Relaxed structures from a DFT study of Al on Ga's site at the threading mixed (a+c) dislocation in GaN (P63mc)

They can include metastable forms and reference structures, such as a clean host or a free molecule. Learned potentials proposed many of the starting structures, and made any amorphous part.

Carriers that the clean core traps (336 Ga and 336 N atoms, charge +1, net moment 1 μB), relaxed in r2SCAN:
672
Lattice="19.2073 -19.3712 2.4399 18.9034 19.3712 -3.2153 0 0 10.3674" pbc="T T T"
N 16.953 11.995 -1.865
N 21.709 9.214 -1.776
N 20.169 11.984 -1.758
N 23.336 11.995 -1.795
N 15.479 14.844 -1.807
N 18.728 14.768 -1.658
N 21.922 14.762 -1.637
Ga 28.04 7.45 -1.512
Ga 13.677 10.166 -1.548
Ga 26.448 10.163 -1.375
N 20.63 17.535 -1.432
N 17.454 17.571 -1.443
Ga 16.893 10.119 -1.274
Ga 15.339 12.948 -1.314
Ga 24.91 7.426 -1.203
Ga 23.297 10.159 -1.181
Ga 24.936 12.915 -1.188
Ga 26.616 4.718 -1.128
Ga 18.546 7.351 -1.139
Ga 21.755 7.388 -1.085
Ga 20.113 10.133 -1.149
Ga 18.574 12.898 -1.127
Ga 21.773 12.906 -1.091
Ga 17.157 15.699 -0.998
Ga 20.335 4.613 -0.91
Ga 23.508 4.648 -0.937
Ga 20.36 15.671 -0.938
Ga 28.592 2.091 -0.792
Ga 25.458 1.913 -0.691
Ga 19.085 18.451 -0.714
Ga 35.34 0.975 -0.631
Ga 32.209 1.264 -0.616
Ga 19.142 1.823 -0.62
Ga 22.301 1.866 -0.628
Ga 30.319 -0.507 -0.488
N 32.566 4.782 -0.382
Ga 21.06 -0.927 -0.291
Ga 24.219 -0.889 -0.316
Ga 27.36 -0.808 -0.332
N 7.08 4.641 -0.28
Ga 12.853 0.538 -0.126
Ga 34.171 3.786 -0.121
N 10.353 4.575 -0.11
N 8.862 7.397 -0.061
Ga 26.212 -3.633 0.028
Ga 9.881 0.841 0.031
Ga 3.567 0.918 0.049
Ga 6.73 0.911 0.039
N 31.306 -4.389 0.13
N 10.523 10.21 0.102
Ga 29.487 -3.552 0.246
N 12.118 7.325 0.224
Ga 16.796 -3.799 0.315
Ga 5.443 3.696 0.263
Ga 8.652 3.665 0.332
N 29.552 4.797 0.262
Ga 28.022 -6.378 0.363
N 13.716 4.407 0.41
N 27.979 7.47 0.429
N 13.721 10.181 0.425
Ga 7.21 6.47 0.455
Ga 11.925 3.577 0.56
Ga 10.427 6.415 0.642
N 15.327 7.283 0.595
N 26.404 10.184 0.569
Ga 31.273 -6.291 0.732
N 12.204 -4.768 0.724
Ga 31.191 4.08 0.705
N 24.89 7.418 0.743
N 16.916 10.123 0.692
N 15.374 12.969 0.654
Ga 15.399 -6.588 0.829
N 26.593 4.69 0.815
N 18.564 7.33 0.824
N 20.113 10.135 0.808
N 23.276 10.167 0.769
N 18.572 12.917 0.832
N 24.893 12.946 0.761
N 10.642 -7.436 0.88
N 17.128 4.503 0.931
Ga 29.605 6.607 0.878
N 21.758 7.374 0.869
Ga 12.081 9.207 0.87
N 21.749 12.928 0.863
N 33.482 -1.653 1.001
N 20.363 4.58 1.05
N 23.523 4.622 1.015
Ga 13.672 6.291 1.022
N 17.134 15.726 0.962
N 20.324 15.704 1.018
Ga 28.016 9.275 1.056
Ga 13.696 12.055 1.077
N 7.549 -7.387 1.232
Ga 13.85 -4.056 1.179
N 28.648 2.012 1.161
Ga 15.276 9.175 1.192
N 19.043 18.493 1.24
Ga 12.276 -6.585 1.33
N 9.226 -4.666 1.265
Ga 33.133 -3.533 1.253
N 35.358 1.029 1.328
N 32.236 1.342 1.322
N 19.17 1.778 1.34
N 22.335 1.832 1.33
N 25.498 1.874 1.268
Ga 26.499 6.536 1.311
Ga 24.876 9.251 1.338
N 30.294 -0.526 1.437
N 16.012 1.633 1.356
Ga 28.192 3.842 1.404
Ga 16.951 6.4 1.407
Ga 18.509 9.199 1.405
Ga 16.934 11.981 1.352
Ga 23.337 11.992 1.438
Ga 15.454 14.797 1.405
Ga 10.691 -9.24 1.495
N 6.159 -4.608 1.493
Ga 23.368 6.48 1.519
Ga 21.714 9.226 1.454
Ga 20.156 11.976 1.468
N 11.201 -1.988 1.566
N 24.247 -0.925 1.638
N 27.377 -0.851 1.62
Ga 15.609 3.507 1.593
Ga 20.188 6.451 1.55
Ga 18.704 14.744 1.564
Ga 21.902 14.746 1.592
N 8.057 -1.851 1.683
N 14.763 -1.371 1.705
N 17.906 -1.06 1.724
N 21.085 -0.967 1.666
Ga 35.145 -0.855 1.742
Ga 18.811 3.651 1.748
Ga 25.134 3.734 1.683
Ga 9.161 -6.506 1.776
Ga 10.829 -3.826 1.847
N 4.895 -1.833 1.758
N 12.834 0.567 1.803
Ga 21.996 3.698 1.771
N 34.141 3.867 1.813
Ga 17.432 17.534 1.782
Ga 20.602 17.512 1.795
N 23.035 -3.712 1.948
Ga 32.114 -0.579 1.883
N 19.875 -3.752 2.022
N 26.243 -3.671 1.99
N 3.594 0.942 2.004
N 6.757 0.938 1.993
N 9.897 0.88 1.983
Ga 23.97 0.95 2.05
Ga 27.155 1.038 1.989
Ga 30.364 1.49 2.028
N 23.07 -14.724 2.122
Ga 7.763 -3.71 2.132
Ga 17.673 0.828 2.107
Ga 20.808 0.909 2.082
Ga 33.854 2.013 2.125
N 19.9 -14.72 2.189
N 21.624 -6.488 2.19
N 24.818 -6.458 2.174
N 29.508 -3.551 2.195
N 5.47 3.719 2.22
N 21.63 -11.98 2.269
N 24.829 -11.968 2.253
N 23.27 -9.224 2.262
N 26.488 -9.195 2.322
N 28.059 -6.395 2.328
N 16.771 -3.885 2.253
Ga 4.628 -3.692 2.252
Ga 14.656 0.575 2.251
N 8.685 3.698 2.295
N 16.783 -14.655 2.382
N 18.474 -11.968 2.43
N 20.093 -9.247 2.358
N 18.474 -6.539 2.371
Ga 19.558 -1.886 2.441
Ga 22.719 -1.841 2.387
Ga 25.881 -1.79 2.383
Ga 29.05 -1.657 2.357
Ga 12.879 -1.401 2.405
Ga 9.702 -1.005 2.385
Ga 6.517 -0.931 2.45
N 7.233 6.488 2.415
Ga 19.609 -18.452 2.523
Ga 16.395 -2.037 2.533
Ga 3.346 -0.924 2.487
N 11.959 3.594 2.519
N 31.062 3.757 2.521
N 16.936 -9.257 2.616
N 10.464 6.43 2.609
Ga 21.476 -15.684 2.722
N 15.333 -11.936 2.748
N 31.341 -6.29 2.71
Ga 21.494 -4.624 2.691
Ga 24.669 -4.584 2.67
Ga 11.562 1.697 2.714
Ga 2.046 1.847 2.731
Ga 8.383 1.818 2.725
Ga 5.211 1.85 2.71
Ga 18.338 -15.676 2.835
Ga 23.239 -7.371 2.845
N 15.339 -6.562 2.768
Ga 27.926 -4.494 2.8
N 29.543 6.538 2.817
N 12.116 9.199 2.843
Ga 20.063 -12.919 2.94
Ga 23.223 -12.907 2.852
Ga 21.698 -10.154 2.937
Ga 24.875 -10.125 2.913
Ga 26.443 -7.326 2.903
Ga 18.391 -4.686 2.857
Ga 7.098 4.615 2.942
Ga 32.673 4.683 2.865
Ga 28.084 -10.112 3.039
N 13.785 -9.241 3.007
Ga 20.09 -7.411 2.95
N 13.725 -3.787 2.999
N 13.734 6.297 3
N 27.968 9.243 2.997
Ga 18.553 -10.163 3.116
Ga 29.678 -7.272 3.144
Ga 10.357 4.532 3.102
N 13.716 12.069 3.05
Ga 16.939 -12.884 3.175
N 12.201 -11.896 3.196
Ga 16.97 -7.442 3.232
N 33.118 -3.531 3.207
Ga 8.849 7.381 3.156
N 15.306 9.173 3.164
N 12.213 -6.528 3.27
Ga 15.321 -4.725 3.325
N 28.097 3.743 3.346
N 26.446 6.487 3.255
N 24.85 9.232 3.285
Ga 10.488 10.195 3.314
N 16.953 11.995 3.319
Ga 15.413 -10.144 3.444
N 10.635 -9.207 3.436
Ga 31.371 -4.43 3.369
N 16.977 6.379 3.373
Ga 12.079 7.3 3.433
N 18.523 9.195 3.366
N 21.709 9.214 3.407
N 20.169 11.984 3.426
N 23.336 11.995 3.388
N 15.479 14.844 3.376
N 15.54 3.518 3.53
Ga 29.701 4.747 3.506
N 20.178 6.426 3.507
N 23.336 6.447 3.47
N 18.728 14.768 3.526
N 21.922 14.762 3.546
Ga 13.83 -12.802 3.591
N 25.07 3.678 3.63
Ga 13.761 4.421 3.647
Ga 13.677 10.166 3.636
Ga 13.84 -7.447 3.666
N 9.104 -6.463 3.72
N 35.108 -0.815 3.694
N 18.767 3.619 3.706
N 21.946 3.654 3.725
Ga 28.04 7.45 3.672
N 17.454 17.571 3.741
N 10.738 -3.741 3.786
N 32.083 -0.566 3.819
Ga 15.295 7.292 3.805
Ga 26.448 10.163 3.809
N 20.63 17.535 3.751
Ga 12.264 -10.107 3.865
Ga 16.893 10.119 3.91
Ga 15.339 12.948 3.87
Ga 12.352 -4.732 3.968
N 20.754 0.859 4.035
N 23.908 0.896 4.006
N 27.09 0.975 3.951
N 30.291 1.36 3.966
Ga 18.546 7.351 4.045
Ga 24.91 7.426 3.981
Ga 20.113 10.133 4.035
Ga 23.297 10.159 4.002
Ga 24.936 12.915 3.996
Ga 10.706 -7.418 4.124
N 7.7 -3.661 4.078
N 17.622 0.787 4.057
N 33.843 2.094 4.073
Ga 17.085 4.556 4.145
Ga 26.616 4.718 4.056
Ga 21.755 7.388 4.099
Ga 18.574 12.898 4.056
Ga 21.773 12.906 4.093
N 4.579 -3.653 4.203
Ga 33.467 -1.726 4.221
N 14.618 0.547 4.184
Ga 23.508 4.648 4.247
Ga 17.157 15.699 4.185
Ga 20.36 15.671 4.245
N 22.668 -1.892 4.342
N 25.835 -1.846 4.339
N 28.977 -1.755 4.316
N 12.827 -1.33 4.342
N 9.648 -0.954 4.345
Ga 20.335 4.613 4.274
N 19.507 -1.94 4.396
N 3.296 -0.883 4.441
N 6.463 -0.885 4.406
Ga 28.592 2.091 4.392
N 19.631 -18.421 4.479
Ga 7.573 -7.387 4.473
Ga 9.252 -4.692 4.508
N 16.392 -2.115 4.483
Ga 25.458 1.913 4.493
Ga 19.085 18.451 4.47
N 21.444 -4.663 4.643
N 24.643 -4.617 4.63
Ga 35.34 0.975 4.553
Ga 32.209 1.264 4.568
Ga 15.989 1.712 4.577
Ga 19.142 1.823 4.564
Ga 22.301 1.866 4.556
N 21.494 -15.661 4.676
Ga 6.15 -4.624 4.728
Ga 30.319 -0.507 4.696
N 11.501 1.781 4.673
N 1.997 1.888 4.684
N 5.168 1.89 4.665
N 8.345 1.864 4.682
N 18.342 -15.642 4.785
N 23.233 -12.891 4.806
N 23.22 -7.386 4.8
N 18.314 -4.741 4.802
N 27.92 -4.543 4.771
Ga 11.15 -2.072 4.797
N 32.566 4.782 4.802
N 20.055 -12.901 4.889
N 21.683 -10.15 4.888
N 24.882 -10.121 4.87
N 20.045 -7.43 4.897
N 26.449 -7.341 4.867
Ga 8.024 -1.884 4.909
Ga 14.739 -1.284 4.943
Ga 17.887 -0.997 4.946
Ga 21.06 -0.927 4.893
Ga 24.219 -0.889 4.867
Ga 27.36 -0.808 4.852
N 7.08 4.641 4.904
N 28.109 -10.112 5.005
Ga 4.865 -1.855 4.986
N 16.909 -12.861 5.116
N 18.517 -10.161 5.061
N 29.715 -7.287 5.118
Ga 12.853 0.538 5.057
Ga 34.171 3.786 5.063
N 10.353 4.575 5.074
N 8.862 7.397 5.123
Ga 18.096 -17.506 5.241
N 16.9 -7.47 5.175
Ga 23.01 -3.679 5.175
Ga 26.212 -3.633 5.212
Ga 9.881 0.841 5.215
Ga 3.567 0.918 5.233
Ga 6.73 0.911 5.222
N 15.203 -4.81 5.263
N 31.305 -4.389 5.313
Ga 19.863 -3.712 5.254
N 10.523 10.21 5.286
Ga 19.954 -14.756 5.424
Ga 23.105 -14.751 5.351
N 15.356 -10.16 5.385
Ga 21.624 -6.463 5.422
Ga 24.801 -6.432 5.4
Ga 29.487 -3.552 5.429
Ga 5.443 3.696 5.446
N 29.552 4.797 5.446
N 12.118 7.325 5.407
N 13.761 -12.845 5.531
Ga 21.661 -11.991 5.502
Ga 24.838 -11.977 5.478
Ga 23.276 -9.216 5.491
Ga 26.474 -9.191 5.544
Ga 28.022 -6.378 5.546
Ga 16.796 -3.799 5.499
Ga 8.652 3.665 5.516
Ga 16.859 -14.707 5.622
Ga 20.12 -9.239 5.595
N 13.764 -7.478 5.607
Ga 18.497 -6.512 5.612
N 13.716 4.407 5.593
Ga 7.21 6.47 5.638
N 27.979 7.47 5.612
N 13.721 10.181 5.609
Ga 18.527 -11.987 5.669
Ga 11.925 3.577 5.743
N 12.202 -10.137 5.805
Ga 10.427 6.415 5.826
N 15.327 7.283 5.778
N 26.404 10.184 5.753
N 15.374 12.969 5.837
Ga 16.985 -9.268 5.858
Ga 31.273 -6.291 5.915
N 12.204 -4.768 5.908
Ga 31.191 4.08 5.889
N 24.89 7.418 5.926
N 16.916 10.123 5.876
N 24.893 12.946 5.945
Ga 15.4 -11.973 5.99
Ga 15.399 -6.588 6.013
N 26.593 4.69 5.998
N 18.564 7.33 6.008
N 20.113 10.135 5.992
N 23.276 10.167 5.953
N 18.572 12.917 6.016
N 21.749 12.928 6.047
N 10.642 -7.436 6.064
N 17.128 4.503 6.115
Ga 29.605 6.607 6.062
N 21.758 7.374 6.053
Ga 12.081 9.207 6.054
N 17.134 15.727 6.146
N 33.481 -1.653 6.185
N 20.363 4.58 6.234
N 23.523 4.622 6.198
Ga 13.672 6.291 6.205
Ga 28.016 9.275 6.24
N 20.324 15.704 6.201
Ga 13.843 -9.27 6.251
N 28.648 2.012 6.345
Ga 13.696 12.055 6.26
Ga 12.272 -11.933 6.439
N 7.549 -7.387 6.416
N 9.226 -4.666 6.449
Ga 13.85 -4.056 6.363
Ga 33.133 -3.532 6.436
Ga 15.276 9.175 6.376
N 19.043 18.493 6.423
Ga 12.276 -6.585 6.514
N 35.358 1.029 6.512
N 32.236 1.342 6.506
N 16.012 1.633 6.539
N 19.17 1.778 6.523
N 22.335 1.832 6.513
N 25.498 1.874 6.452
Ga 26.499 6.536 6.495
Ga 24.876 9.251 6.522
Ga 16.934 11.981 6.536
N 30.294 -0.526 6.62
Ga 28.192 3.842 6.588
Ga 16.951 6.4 6.591
Ga 18.509 9.199 6.589
Ga 21.714 9.226 6.637
Ga 23.337 11.992 6.622
Ga 15.455 14.798 6.588
Ga 10.691 -9.24 6.679
N 6.159 -4.608 6.676
N 11.201 -1.988 6.749
Ga 20.188 6.451 6.734
Ga 23.368 6.48 6.703
Ga 20.156 11.976 6.652
Ga 18.704 14.744 6.747
N 21.085 -0.967 6.85
N 24.247 -0.925 6.822
N 27.377 -0.851 6.803
Ga 15.609 3.507 6.777
Ga 21.902 14.746 6.775
N 8.057 -1.851 6.866
N 4.895 -1.833 6.941
N 14.763 -1.371 6.889
N 17.906 -1.06 6.908
Ga 35.145 -0.855 6.926
Ga 18.811 3.651 6.931
Ga 25.134 3.734 6.866
Ga 9.161 -6.506 6.96
Ga 10.829 -3.826 7.031
N 12.834 0.567 6.987
Ga 21.996 3.698 6.955
N 34.141 3.867 6.997
Ga 17.432 17.534 6.965
Ga 20.602 17.512 6.978
N 23.035 -3.712 7.132
Ga 32.114 -0.579 7.067
N 18.046 -17.457 7.194
N 19.875 -3.752 7.205
N 26.243 -3.671 7.174
N 3.594 0.942 7.188
N 6.757 0.938 7.177
N 9.897 0.88 7.167
Ga 23.97 0.95 7.233
Ga 27.155 1.038 7.173
Ga 30.365 1.49 7.212
N 23.07 -14.724 7.306
Ga 7.763 -3.71 7.315
Ga 17.673 0.828 7.291
Ga 20.808 0.909 7.265
Ga 33.854 2.013 7.309
N 19.9 -14.72 7.373
N 24.829 -11.968 7.436
N 23.27 -9.224 7.445
N 21.624 -6.488 7.374
N 24.818 -6.458 7.358
N 16.771 -3.885 7.436
Ga 4.628 -3.692 7.435
N 29.508 -3.551 7.378
Ga 14.656 0.575 7.434
N 5.47 3.719 7.404
N 21.63 -11.98 7.453
N 20.093 -9.247 7.542
N 26.488 -9.195 7.506
N 28.059 -6.395 7.512
Ga 29.05 -1.657 7.541
N 8.685 3.698 7.479
N 16.783 -14.655 7.565
N 18.474 -11.968 7.613
N 18.474 -6.539 7.555
Ga 19.558 -1.886 7.625
Ga 22.719 -1.841 7.571
Ga 25.881 -1.79 7.567
Ga 12.879 -1.401 7.589
Ga 9.702 -1.005 7.568
Ga 6.517 -0.931 7.633
N 7.233 6.488 7.599
Ga 19.609 -18.452 7.706
Ga 16.395 -2.037 7.716
Ga 3.346 -0.924 7.671
N 11.959 3.594 7.703
N 31.062 3.757 7.704
N 16.936 -9.257 7.8
N 10.464 6.43 7.793
Ga 21.476 -15.684 7.906
N 15.333 -11.936 7.932
N 31.341 -6.29 7.894
Ga 21.494 -4.624 7.875
Ga 24.669 -4.584 7.854
Ga 11.562 1.697 7.897
Ga 2.046 1.847 7.915
Ga 8.383 1.818 7.909
Ga 5.211 1.85 7.894
Ga 18.338 -15.676 8.019
Ga 23.223 -12.907 8.036
Ga 23.239 -7.371 8.029
N 15.339 -6.562 7.952
Ga 18.391 -4.686 8.041
Ga 27.927 -4.494 7.983
Ga 32.673 4.683 8.049
N 29.543 6.538 8.001
N 12.116 9.199 8.026
Ga 20.063 -12.919 8.123
Ga 21.698 -10.154 8.121
Ga 24.875 -10.125 8.096
Ga 20.09 -7.411 8.134
Ga 26.443 -7.326 8.087
Ga 7.098 4.615 8.126
Ga 28.084 -10.112 8.223
N 13.785 -9.241 8.191
N 13.725 -3.787 8.183
N 13.734 6.297 8.184
N 27.968 9.243 8.181
N 13.716 12.069 8.234
Ga 18.553 -10.163 8.3
Ga 29.678 -7.272 8.328
Ga 10.357 4.532 8.286
Ga 8.849 7.381 8.339
N 15.306 9.173 8.348
Ga 16.939 -12.884 8.358
N 12.201 -11.896 8.38
Ga 16.97 -7.442 8.416
N 33.118 -3.531 8.391
N 26.446 6.487 8.439
N 12.213 -6.528 8.454
Ga 15.321 -4.725 8.509
N 28.097 3.743 8.529
N 24.85 9.232 8.469
Ga 10.488 10.195 8.498
Ga 15.413 -10.144 8.627
N 10.635 -9.207 8.62
Ga 31.371 -4.43 8.553
N 16.977 6.379 8.557
Ga 12.079 7.3 8.617
N 18.523 9.195 8.55
N 15.54 3.518 8.714
Ga 29.701 4.747 8.69
N 20.178 6.426 8.691
N 23.336 6.447 8.653
Ga 13.831 -12.802 8.774
Ga 13.84 -7.447 8.85
N 25.069 3.679 8.814
Ga 13.761 4.421 8.83
N 9.104 -6.463 8.904
N 35.108 -0.815 8.878
N 18.767 3.619 8.89
N 21.946 3.654 8.909
Ga 12.264 -10.107 9.049
N 10.738 -3.741 8.97
N 32.083 -0.566 9.003
Ga 15.295 7.292 8.989
N 27.089 0.975 9.135
N 30.291 1.36 9.15
Ga 12.352 -4.732 9.152
N 17.622 0.787 9.24
N 20.754 0.859 9.219
N 23.908 0.896 9.189
Ga 10.706 -7.418 9.308
N 7.7 -3.661 9.262
N 33.843 2.094 9.257
Ga 17.085 4.556 9.328
N 4.579 -3.653 9.387
Ga 33.467 -1.726 9.405
N 14.618 0.547 9.368
N 22.668 -1.892 9.526
N 25.835 -1.846 9.523
N 28.977 -1.755 9.499
N 12.827 -1.33 9.525
N 9.648 -0.954 9.529
N 19.507 -1.94 9.58
N 3.296 -0.883 9.625
N 6.463 -0.885 9.589
N 19.631 -18.421 9.662
Ga 7.573 -7.387 9.657
Ga 9.252 -4.692 9.692
N 16.392 -2.115 9.667
N 21.445 -4.663 9.827
N 24.644 -4.617 9.814
Ga 15.989 1.712 9.761
N 5.168 1.89 9.849
N 21.494 -15.661 9.859
Ga 6.15 -4.624 9.912
N 11.501 1.781 9.857
N 1.997 1.888 9.868
N 8.345 1.864 9.866
N 18.342 -15.642 9.968
N 23.233 -12.891 9.99
N 23.22 -7.386 9.984
N 18.314 -4.741 9.986
N 27.92 -4.543 9.955
Ga 11.15 -2.072 9.98
N 20.055 -12.901 10.073
N 21.683 -10.15 10.072
N 24.882 -10.121 10.054
N 20.046 -7.43 10.081
N 26.449 -7.341 10.051
Ga 8.024 -1.884 10.093
Ga 14.739 -1.284 10.126
Ga 17.887 -0.997 10.13
N 18.517 -10.161 10.244
N 28.109 -10.112 10.188
Ga 4.865 -1.855 10.17
N 16.909 -12.861 10.3
N 29.715 -7.287 10.301
Ga 18.096 -17.506 10.424
N 16.9 -7.47 10.359
N 15.203 -4.81 10.447
Ga 19.863 -3.712 10.438
Ga 23.011 -3.679 10.359
Ga 23.105 -14.751 10.535
Ga 19.954 -14.756 10.607
N 15.356 -10.16 10.569
Ga 21.624 -6.463 10.606
Ga 24.801 -6.432 10.584
N 13.761 -12.845 10.714
Ga 21.661 -11.991 10.686
Ga 24.838 -11.977 10.662
Ga 23.276 -9.215 10.675
Ga 26.474 -9.191 10.728
Ga 16.859 -14.707 10.806
Ga 20.12 -9.239 10.779
N 13.764 -7.478 10.79
Ga 18.497 -6.512 10.796
Ga 18.527 -11.987 10.852
N 12.202 -10.137 10.988
Ga 16.985 -9.268 11.041
Ga 15.401 -11.973 11.173
Ga 13.843 -9.27 11.434
Ga 12.272 -11.932 11.622
N 18.046 -17.457 12.378
